Relaxed crystal structures

CsCr3O8 (P-3), relaxed in r2SCAN+U:
{"group": "P-3", "cell": {"a": 5.243, "c": 8.243}, "sites": [["Cs", "1b", 0, 0, 0.5], ["Cr", "1a", 0, 0, 0], ["Cr", "2d", "1/3", "2/3", 0.2008], ["O", "2d", "1/3", "2/3", 0.3954], ["O", "6g", 0.2504, 0.3339, 0.139]]}

KCr3O8 (P21/c), relaxed in r2SCAN+U:
{"group": "P2_1/c", "cell": {"a": 5.343, "b": 7.704, "c": 9.881, "beta": 122.91}, "sites": [["K", "2d", 0.5, 0, 0.5], ["Cr", "2a", 0, 0, 0], ["Cr", "4e", 0.2869, 0.3408, 0.2855], ["O", "4e", 0.1443, 0.4951, 0.1611], ["O", "4e", 0.1721, 0.1485, 0.1936], ["O", "4e", 0.1975, 0.3551, 0.422], ["O", "4e", 0.6559, 0.3461, 0.3834]]}

NaCr3O8 (P21/c), relaxed in r2SCAN+U:
{"group": "P2_1/c", "cell": {"a": 5.152, "b": 9.094, "c": 8.683, "beta": 129.42}, "sites": [["Na", "2d", 0.5, 0, 0.5], ["Cr", "2a", 0, 0, 0], ["Cr", "4e", 0.2365, 0.3216, 0.2534], ["O", "4e", -0.0725, 0.3862, 0.0459], ["O", "4e", 0.1831, 0.1381, 0.2248], ["O", "4e", 0.2278, 0.3789, 0.4301], ["O", "4e", 0.5924, 0.3802, 0.305]]}

Cr4WO12 (C2/c), relaxed in r2SCAN+U:
{"group": "C2/c", "cell": {"a": 15.452, "b": 8.967, "c": 9.33, "beta": 125.48}, "sites": [["Cr", "8f", 0.8818, 0.7424, 0.4268], ["W", "4e", 0, 0.033, 0.75], ["Cr", "8f", 0.1426, 0.6069, 0.7568], ["O", "8f", 0.9068, 0.9176, 0.5707], ["O", "8f", 0.0285, 0.68, 0.6019], ["O", "8f", 0.8373, 0.6271, 0.5512], ["O", "8f", 0.93, 0.8552, 0.3074], ["O", "8f", 0.8568, 0.5716, 0.2796], ["O", "8f", 0.7367, 0.8066, 0.2569]]}

AlCr4O12 (R3c), relaxed in r2SCAN+U:
{"group": "R3c", "cell": {"a": 8.773, "c": 22.461}, "sites": [["Cr", "6a", 0, 0, 0.1409], ["Al", "6a", 0, 0, 0.3562], ["Cr", "18b", 0.2863, 0.0055, 0.249], ["O", "18b", 0.1632, 0.9686, 0.1901], ["O", "18b", 0.191, 0.0341, 0.3073], ["O", "18b", 0.1895, 0.1673, 0.091], ["O", "18b", 0.0378, 0.8489, 0.4051]]}
